Relaxed surfaces of LaCu6Ti8O24 (Pm-3)

Miller indices refer to the conventional cell with roughly a = 7.4 Å. A slab's termination, or an adsorbate's site, needn't be the most stable one. Unless it was free, the lattice is the bulk crystal's, which may come from another functional.

A (100) slab (12 Cu, 2 La, 48 O and 16 Ti atoms, net moment 0.1 μB), relaxed in RPBE with the first 39 atoms held:
78
Lattice="7.5132 0 0 0 7.5132 0 0 0 29.305" pbc="T T F"
O 2.293 0 11.545
O 5.221 0 11.545
O 3.757 2.395 11.65
O 3.757 5.118 11.65
Ti 1.944 1.944 12.159
Ti 5.57 1.944 12.159
Ti 1.944 5.57 12.159
Ti 5.57 5.57 12.159
O 0 1.33 12.508
O 0 6.183 12.508
O 1.434 3.757 12.61
O 6.079 3.757 12.61
Cu 0 0 13.972
Cu 3.757 0 13.972
O 2.395 1.434 13.972
O 5.118 1.434 13.972
Cu 0 3.757 13.972
O 2.395 6.079 13.972
O 5.118 6.079 13.972
O 1.434 3.757 15.333
O 6.079 3.757 15.333
O 0 1.33 15.436
O 0 6.183 15.436
Ti 1.944 1.944 15.785
Ti 5.57 1.944 15.785
Ti 1.944 5.57 15.785
Ti 5.57 5.57 15.785
O 3.757 2.395 16.294
O 3.757 5.118 16.294
O 2.293 0 16.398
O 5.221 0 16.398
La 0 0 17.728
Cu 3.757 0 17.728
O 1.33 2.293 17.728
O 6.183 2.293 17.728
Cu 0 3.757 17.728
Cu 3.757 3.757 17.728
O 1.33 5.221 17.728
O 6.183 5.221 17.728
O 1.704 3.757 7.69
O 5.81 3.757 7.689
O 0.001 1.524 8.011
O 0.001 5.989 8.011
Ti 1.813 2.034 8.413
Ti 5.701 2.034 8.412
Ti 1.813 5.479 8.413
Ti 5.701 5.479 8.412
O 2.203 0 8.663
O 5.311 0 8.662
O 3.757 2.277 8.765
O 3.757 5.236 8.765
Cu 3.758 0 10.044
Cu 3.757 3.757 10.132
La 0 0 10.194
O 1.341 2.306 10.211
O 6.173 2.306 10.21
Cu 0 3.757 10.246
O 1.341 5.207 10.211
O 6.173 5.207 10.21
O 2.218 0 19.049
O 5.261 0 19.123
O 3.757 2.347 19.112
O 3.757 5.166 19.112
Ti 2.083 1.949 19.664
Ti 2.083 5.564 19.664
Ti 5.48 1.823 19.991
Ti 5.48 5.69 19.991
O 7.449 1.537 20.204
O 7.449 5.976 20.204
O 1.775 3.757 20.284
O 5.658 3.757 20.38
Cu 7.472 3.757 20.544
Cu 0.73 0 21.157
O 2.19 1.253 21.502
O 2.19 6.26 21.502
Cu 3.583 0 21.642
O 4.861 1.327 21.571
O 4.861 6.186 21.571

A (100) slab (12 Cu, 2 La, 48 O and 16 Ti atoms, net moment 0.1 μB), relaxed in RPBE with the first 39 atoms held:
78
Lattice="7.5132 0 0 0 7.5132 0 0 0 29.305" pbc="T T F"
O 1.704 3.757 6.44
O 5.81 3.757 6.439
O 0.001 1.524 6.761
O 0.001 5.989 6.761
Ti 1.813 2.034 7.163
Ti 5.701 2.034 7.162
Ti 1.813 5.479 7.163
Ti 5.701 5.479 7.162
O 2.203 0 7.413
O 5.311 0 7.412
O 3.757 2.277 7.515
O 3.757 5.236 7.515
Cu 3.758 0 8.794
La 0 0 8.944
Cu 3.757 3.757 8.882
O 1.341 2.306 8.961
O 6.173 2.306 8.96
Cu 0 3.757 8.996
O 1.341 5.207 8.961
O 6.173 5.207 8.96
O 2.293 0 10.295
O 5.221 0 10.295
O 3.757 2.395 10.4
O 3.757 5.118 10.4
Ti 1.944 1.944 10.909
Ti 5.57 1.944 10.909
Ti 1.944 5.57 10.909
Ti 5.57 5.57 10.909
O 0 1.33 11.258
O 0 6.183 11.258
O 1.434 3.757 11.36
O 6.079 3.757 11.36
Cu 0 0 12.722
Cu 3.757 0 12.722
O 2.395 1.434 12.722
O 5.118 1.434 12.722
Cu 0 3.757 12.722
O 2.395 6.079 12.722
O 5.118 6.079 12.722
O 6.046 3.757 14.028
O 1.405 3.757 14.131
O 0.023 1.331 14.217
O 0.023 6.182 14.217
Ti 1.878 1.897 14.504
Ti 1.878 5.616 14.504
Ti 5.522 1.979 14.588
Ti 5.522 5.534 14.588
O 3.72 2.386 15.068
O 3.72 5.128 15.068
O 2.246 0 15.17
O 5.243 0 15.185
O 6.19 2.359 16.393
O 6.19 5.154 16.393
Cu 3.744 0 16.517
La 7.391 0 16.514
Cu 3.84 3.757 16.478
Cu 7.48 3.757 16.479
O 1.26 2.314 16.598
O 1.26 5.199 16.598
O 2.175 0 17.828
O 3.754 2.342 17.894
O 3.754 5.171 17.894
O 5.227 0 17.964
Ti 2.053 1.964 18.396
Ti 2.053 5.549 18.396
Ti 5.397 1.812 18.899
Ti 5.397 5.701 18.899
O 7.356 1.541 19.022
O 7.356 5.972 19.022
O 1.744 3.757 19.075
O 5.613 3.757 19.22
Cu 7.436 3.757 19.352
Cu 0.662 0 19.918
O 2.092 1.246 20.281
O 2.092 6.267 20.281
Cu 3.476 0 20.468
O 4.764 1.336 20.462
O 4.764 6.177 20.462

A (100) slab (12 Cu, 2 La, 48 O and 16 Ti atoms, net moment 0.3 μB), relaxed in RPBE with the first 39 atoms held:
78
Lattice="7.5132 0 0 0 7.5132 0 0 0 29.305" pbc="T T F"
Cu 3.583 0 6.413
O 4.861 1.327 6.484
O 4.861 6.186 6.484
O 2.19 1.253 6.553
O 2.19 6.26 6.553
Cu 0.73 0 6.898
Cu 7.472 3.757 7.511
O 5.658 3.757 7.675
O 1.775 3.757 7.771
O 7.449 1.537 7.851
O 7.449 5.976 7.851
Ti 5.48 1.823 8.064
Ti 5.48 5.69 8.064
Ti 2.083 1.949 8.391
Ti 2.083 5.564 8.391
O 5.261 0 8.932
O 3.757 2.347 8.943
O 3.757 5.166 8.943
O 2.218 0 9.006
La 0 0 10.327
Cu 3.757 0 10.327
O 1.33 2.293 10.327
O 6.183 2.293 10.327
Cu 0 3.757 10.327
Cu 3.757 3.757 10.327
O 1.33 5.221 10.327
O 6.183 5.221 10.327
O 2.293 0 11.657
O 5.221 0 11.657
O 3.757 2.395 11.761
O 3.757 5.118 11.761
Ti 1.944 1.944 12.27
Ti 5.57 1.944 12.27
Ti 1.944 5.57 12.27
Ti 5.57 5.57 12.27
O 0 1.33 12.619
O 0 6.183 12.619
O 1.434 3.757 12.722
O 6.079 3.757 12.722
Cu 0 0 14.114
Cu 3.755 0 14.096
O 2.401 1.429 14.1
O 5.109 1.422 14.115
Cu 7.508 3.757 14.119
O 2.401 6.085 14.1
O 5.109 6.091 14.115
O 1.443 3.757 15.484
O 6.066 3.757 15.49
O 0.001 1.35 15.605
O 0.001 6.163 15.605
Ti 1.969 1.909 15.882
Ti 5.535 1.909 15.884
Ti 1.969 5.605 15.882
Ti 5.535 5.604 15.884
O 3.752 2.398 16.447
O 3.752 5.116 16.447
O 2.268 0 16.61
O 5.242 0 16.619
Cu 7.511 3.757 17.811
La 7.51 0 17.889
O 1.341 2.308 17.876
O 6.168 2.308 17.879
O 1.341 5.205 17.876
O 6.168 5.205 17.879
Cu 3.753 3.757 17.957
Cu 3.755 0 18.118
O 3.754 2.267 19.295
O 3.754 5.246 19.295
O 2.202 0 19.459
O 5.305 0 19.463
Ti 1.801 2.041 19.666
Ti 5.708 2.041 19.669
Ti 1.801 5.472 19.666
Ti 5.708 5.472 19.669
O 7.511 1.527 20.082
O 7.511 5.986 20.082
O 1.718 3.757 20.403
O 5.789 3.757 20.407

A (100) slab with O added as an adsorbate (12 Cu, 2 La, 49 O and 16 Ti atoms, net moment 0.1 μB), relaxed in RPBE with the first 39 atoms held:
79
Lattice="7.5132 0 0 0 7.5132 0 0 0 29.305" pbc="T T F"
Cu 3.583 0 6.413
O 4.861 1.327 6.484
O 4.861 6.186 6.484
O 2.19 1.253 6.553
O 2.19 6.26 6.553
Cu 0.73 0 6.898
Cu 7.472 3.757 7.511
O 5.658 3.757 7.675
O 1.775 3.757 7.771
O 7.449 1.537 7.851
O 7.449 5.976 7.851
Ti 5.48 1.823 8.064
Ti 5.48 5.69 8.064
Ti 2.083 1.949 8.391
Ti 2.083 5.564 8.391
O 5.261 0 8.932
O 3.757 2.347 8.943
O 3.757 5.166 8.943
O 2.218 0 9.006
La 0 0 10.327
Cu 3.757 0 10.327
O 1.33 2.293 10.327
O 6.183 2.293 10.327
Cu 0 3.757 10.327
Cu 3.757 3.757 10.327
O 1.33 5.221 10.327
O 6.183 5.221 10.327
O 2.293 0 11.657
O 5.221 0 11.657
O 3.757 2.395 11.761
O 3.757 5.118 11.761
Ti 1.944 1.944 12.27
Ti 5.57 1.944 12.27
Ti 1.944 5.57 12.27
Ti 5.57 5.57 12.27
O 0 1.33 12.619
O 0 6.183 12.619
O 1.434 3.757 12.722
O 6.079 3.757 12.722
O 2.409 1.42 14.1
O 5.116 1.428 14.12
Cu 7.501 3.757 14.101
O 2.423 6.077 14.084
O 5.141 6.088 14.135
Cu 3.779 7.501 14.097
Cu 7.508 7.509 14.11
O 1.439 3.739 15.454
O 6.079 3.749 15.494
O 7.486 1.34 15.625
O 0.043 6.16 15.602
Ti 1.894 5.556 15.827
Ti 2.038 1.901 15.89
Ti 5.623 1.959 15.854
Ti 5.468 5.633 15.978
O 3.745 5.095 16.435
O 3.761 2.381 16.451
O 2.262 0.014 16.579
O 5.22 7.486 16.664
Cu 7.507 3.784 17.821
O 1.372 5.201 17.837
O 1.359 2.325 17.876
O 6.153 2.34 17.92
Cu 3.791 3.723 17.942
O 6.177 5.225 17.895
La 0.049 7.49 17.887
Cu 3.679 7.493 18.008
O 3.775 5.15 19.276
O 5.225 0.012 19.365
O 3.776 2.265 19.378
O 2.224 7.474 19.36
Ti 1.926 5.451 19.604
Ti 1.862 2.074 19.651
Ti 5.791 2.137 19.735
Ti 5.8 5.465 19.841
O 0.052 5.981 20.045
O 7.507 1.483 20.07
O 1.685 3.743 20.382
O 5.866 3.756 20.558
O 5.054 7.053 20.729

A (100) slab with O added as an adsorbate (12 Cu, 2 La, 49 O and 16 Ti atoms, net moment 0.4 μB), relaxed in RPBE with the first 39 atoms held:
79
Lattice="7.5132 0 0 0 7.5132 0 0 0 29.305" pbc="T T F"
Cu 3.583 0 6.413
O 4.861 1.327 6.484
O 4.861 6.186 6.484
O 2.19 1.253 6.553
O 2.19 6.26 6.553
Cu 0.73 0 6.898
Cu 7.472 3.757 7.511
O 5.658 3.757 7.675
O 1.775 3.757 7.771
O 7.449 1.537 7.851
O 7.449 5.976 7.851
Ti 5.48 1.823 8.064
Ti 5.48 5.69 8.064
Ti 2.083 1.949 8.391
Ti 2.083 5.564 8.391
O 5.261 0 8.932
O 3.757 2.347 8.943
O 3.757 5.166 8.943
O 2.218 0 9.006
La 0 0 10.327
Cu 3.757 0 10.327
O 1.33 2.293 10.327
O 6.183 2.293 10.327
Cu 0 3.757 10.327
Cu 3.757 3.757 10.327
O 1.33 5.221 10.327
O 6.183 5.221 10.327
O 2.293 0 11.657
O 5.221 0 11.657
O 3.757 2.395 11.761
O 3.757 5.118 11.761
Ti 1.944 1.944 12.27
Ti 5.57 1.944 12.27
Ti 1.944 5.57 12.27
Ti 5.57 5.57 12.27
O 0 1.33 12.619
O 0 6.183 12.619
O 1.434 3.757 12.722
O 6.079 3.757 12.722
O 2.402 1.425 14.089
O 5.111 1.42 14.102
Cu 7.507 3.773 14.105
O 2.4 6.083 14.107
O 5.119 6.084 14.131
Cu 0 7.504 14.11
Cu 3.76 7.508 14.094
O 1.436 3.751 15.471
O 6.074 3.755 15.481
O 7.512 1.332 15.596
O 0.028 6.15 15.631
Ti 1.937 1.995 15.842
Ti 5.574 1.98 15.844
Ti 1.931 5.699 15.913
Ti 5.474 5.651 15.946
O 3.753 2.346 16.412
O 3.753 5.075 16.469
O 2.281 7.467 16.605
O 5.237 7.47 16.605
O 1.339 2.327 17.836
O 6.167 2.327 17.84
Cu 7.51 3.809 17.844
Cu 3.748 3.702 17.89
La 7.504 7.511 17.884
O 1.332 5.246 17.955
O 6.173 5.244 17.957
Cu 3.755 0.056 18.067
O 3.755 5.36 19.113
O 3.754 2.37 19.307
O 2.194 0.114 19.398
O 5.311 0.114 19.4
Ti 1.798 2.016 19.61
Ti 5.696 2.017 19.609
Ti 1.738 5.485 19.823
Ti 5.764 5.479 19.826
O 7.51 1.563 20.05
O 7.509 6.083 20.219
O 1.646 3.789 20.386
O 5.864 3.785 20.392
O 3.759 5.52 20.568

A (100) slab with O2H added as an adsorbate (12 Cu, 1 H, 2 La, 50 O and 16 Ti atoms, net moment 0.9 μB), relaxed in RPBE with the first 39 atoms held:
81
Lattice="7.5132 0 0 0 7.5132 0 0 0 29.305" pbc="T T F"
Cu 3.583 0 6.413
O 4.861 1.327 6.484
O 4.861 6.186 6.484
O 2.19 1.253 6.553
O 2.19 6.26 6.553
Cu 0.73 0 6.898
Cu 7.472 3.757 7.511
O 5.658 3.757 7.675
O 1.775 3.757 7.771
O 7.449 1.537 7.851
O 7.449 5.976 7.851
Ti 5.48 1.823 8.064
Ti 5.48 5.69 8.064
Ti 2.083 1.949 8.391
Ti 2.083 5.564 8.391
O 5.261 0 8.932
O 3.757 2.347 8.943
O 3.757 5.166 8.943
O 2.218 0 9.006
La 0 0 10.327
Cu 3.757 0 10.327
O 1.33 2.293 10.327
O 6.183 2.293 10.327
Cu 0 3.757 10.327
Cu 3.757 3.757 10.327
O 1.33 5.221 10.327
O 6.183 5.221 10.327
O 2.293 0 11.657
O 5.221 0 11.657
O 3.757 2.395 11.761
O 3.757 5.118 11.761
Ti 1.944 1.944 12.27
Ti 5.57 1.944 12.27
Ti 1.944 5.57 12.27
Ti 5.57 5.57 12.27
O 0 1.33 12.619
O 0 6.183 12.619
O 1.434 3.757 12.722
O 6.079 3.757 12.722
Cu 3.766 0.025 14.091
Cu 7.509 0.004 14.092
O 2.397 1.436 14.104
O 5.126 1.43 14.114
Cu 7.507 3.76 14.086
O 2.407 6.094 14.085
O 5.112 6.096 14.102
O 1.419 3.732 15.456
O 6.087 3.747 15.454
O 0.005 1.327 15.598
O 0.02 6.169 15.564
Ti 1.91 2 15.874
Ti 5.607 2.007 15.911
Ti 1.899 5.71 15.88
Ti 5.487 5.657 15.905
O 3.747 2.401 16.417
O 3.752 5.036 16.421
O 2.283 7.442 16.605
O 5.222 7.443 16.594
Cu 3.764 3.697 17.822
Cu 7.492 3.658 17.808
O 1.311 5.143 17.805
O 6.188 5.162 17.801
La 7.474 0.092 17.936
O 6.137 2.244 17.852
O 1.366 2.258 17.896
Cu 3.76 7.445 18.034
O 3.771 2.339 19.107
O 3.759 5.065 19.12
O 2.266 7.338 19.396
O 5.238 7.364 19.39
Ti 1.77 5.466 19.56
Ti 5.7 5.48 19.559
Ti 1.788 2.086 19.828
Ti 5.576 2.077 19.966
O 0.003 5.974 19.985
O 0.021 1.51 20.096
O 1.71 3.758 20.437
O 5.863 3.797 20.4
H 3.286 0.338 20.927
O 3.185 1.183 21.433
O 4.547 1.67 21.551

A (100) slab with O2H added as an adsorbate (12 Cu, 1 H, 2 La, 50 O and 16 Ti atoms, net moment 1 μB), relaxed in RPBE with the first 39 atoms held:
81
Lattice="7.5132 0 0 0 7.5132 0 0 0 29.305" pbc="T T F"
Cu 3.583 0 6.413
O 4.861 1.327 6.484
O 4.861 6.186 6.484
O 2.19 1.253 6.553
O 2.19 6.26 6.553
Cu 0.73 0 6.898
Cu 7.472 3.757 7.511
O 5.658 3.757 7.675
O 1.775 3.757 7.771
O 7.449 1.537 7.851
O 7.449 5.976 7.851
Ti 5.48 1.823 8.064
Ti 5.48 5.69 8.064
Ti 2.083 1.949 8.391
Ti 2.083 5.564 8.391
O 5.261 0 8.932
O 3.757 2.347 8.943
O 3.757 5.166 8.943
O 2.218 0 9.006
La 0 0 10.327
Cu 3.757 0 10.327
O 1.33 2.293 10.327
O 6.183 2.293 10.327
Cu 0 3.757 10.327
Cu 3.757 3.757 10.327
O 1.33 5.221 10.327
O 6.183 5.221 10.327
O 2.293 0 11.657
O 5.221 0 11.657
O 3.757 2.395 11.761
O 3.757 5.118 11.761
Ti 1.944 1.944 12.27
Ti 5.57 1.944 12.27
Ti 1.944 5.57 12.27
Ti 5.57 5.57 12.27
O 0 1.33 12.619
O 0 6.183 12.619
O 1.434 3.757 12.722
O 6.079 3.757 12.722
O 2.394 1.433 14.097
O 5.101 1.409 14.103
Cu 0.009 3.754 14.087
O 2.368 6.077 14.092
O 5.095 6.084 14.103
Cu 0.01 7.508 14.094
Cu 3.726 7.492 14.098
O 1.454 3.749 15.447
O 6.085 3.755 15.447
O 7.479 1.327 15.582
O 7.477 6.189 15.578
Ti 5.623 5.534 15.832
Ti 5.619 1.843 15.863
Ti 2.071 1.97 15.899
Ti 2.017 5.525 15.977
O 3.769 2.439 16.441
O 3.782 5.121 16.441
O 2.363 0.029 16.587
O 5.191 0.047 16.63
O 1.371 2.342 17.847
O 6.2 2.347 17.839
Cu 0.048 3.81 17.809
O 6.166 5.21 17.838
O 1.373 5.251 17.809
La 0.064 7.472 17.891
Cu 3.763 0.026 17.981
Cu 3.75 3.794 17.969
O 2.291 0.067 19.217
O 5.233 0.026 19.3
O 3.764 2.333 19.32
O 3.756 5.217 19.339
Ti 1.863 2.046 19.636
Ti 5.747 2.057 19.609
Ti 5.703 5.46 19.633
O 7.508 1.465 20.027
Ti 1.887 5.52 19.988
O 7.479 6.07 20.03
O 5.874 3.763 20.346
O 1.661 3.736 20.388
H 0.796 0.017 21.59
O 2.242 6.286 21.693
O 1.715 0.086 21.945

A (100) slab with O2H added as an adsorbate (12 Cu, 1 H, 2 La, 50 O and 16 Ti atoms, net moment 1.3 μB), relaxed in RPBE with the first 39 atoms held:
81
Lattice="7.5132 0 0 0 7.5132 0 0 0 29.305" pbc="T T F"
Cu 3.583 0 6.413
O 4.861 1.327 6.484
O 4.861 6.186 6.484
O 2.19 1.253 6.553
O 2.19 6.26 6.553
Cu 0.73 0 6.898
Cu 7.472 3.757 7.511
O 5.658 3.757 7.675
O 1.775 3.757 7.771
O 7.449 1.537 7.851
O 7.449 5.976 7.851
Ti 5.48 1.823 8.064
Ti 5.48 5.69 8.064
Ti 2.083 1.949 8.391
Ti 2.083 5.564 8.391
O 5.261 0 8.932
O 3.757 2.347 8.943
O 3.757 5.166 8.943
O 2.218 0 9.006
La 0 0 10.327
Cu 3.757 0 10.327
O 1.33 2.293 10.327
O 6.183 2.293 10.327
Cu 0 3.757 10.327
Cu 3.757 3.757 10.327
O 1.33 5.221 10.327
O 6.183 5.221 10.327
O 2.293 0 11.657
O 5.221 0 11.657
O 3.757 2.395 11.761
O 3.757 5.118 11.761
Ti 1.944 1.944 12.27
Ti 5.57 1.944 12.27
Ti 1.944 5.57 12.27
Ti 5.57 5.57 12.27
O 0 1.33 12.619
O 0 6.183 12.619
O 1.434 3.757 12.722
O 6.079 3.757 12.722
Cu 3.753 0.006 14.103
O 2.398 1.44 14.12
O 5.115 1.432 14.138
Cu 7.509 3.763 14.115
O 2.398 6.076 14.127
O 5.109 6.086 14.133
Cu 0.002 7.507 14.115
O 1.44 3.746 15.513
O 6.071 3.742 15.518
O 0.01 1.341 15.657
O 7.489 6.14 15.652
Ti 1.947 1.964 15.855
Ti 5.543 1.969 15.865
Ti 2.049 5.636 15.909
Ti 5.566 5.672 15.879
O 3.755 2.348 16.479
O 3.758 5.081 16.491
O 2.272 7.461 16.633
O 5.245 7.463 16.649
La 0.007 0.011 17.838
O 1.361 2.278 17.937
O 6.16 2.278 17.943
Cu 0.003 3.733 17.86
Cu 3.763 3.678 17.973
O 1.335 5.21 17.958
O 6.19 5.21 17.969
Cu 3.762 7.501 18.1
O 3.761 2.223 19.443
O 3.761 5.147 19.401
O 2.217 7.44 19.486
O 5.307 7.44 19.499
Ti 1.81 2.035 19.712
Ti 5.715 2.034 19.718
Ti 1.903 5.468 19.673
Ti 5.623 5.469 19.678
O 0.007 1.401 20.172
O 1.638 3.749 20.407
O 5.882 3.747 20.414
O 0.008 6.118 20.366
H 0.008 7.076 20.612
O 3.413 6.409 23.141
O 3.385 0.06 23.524
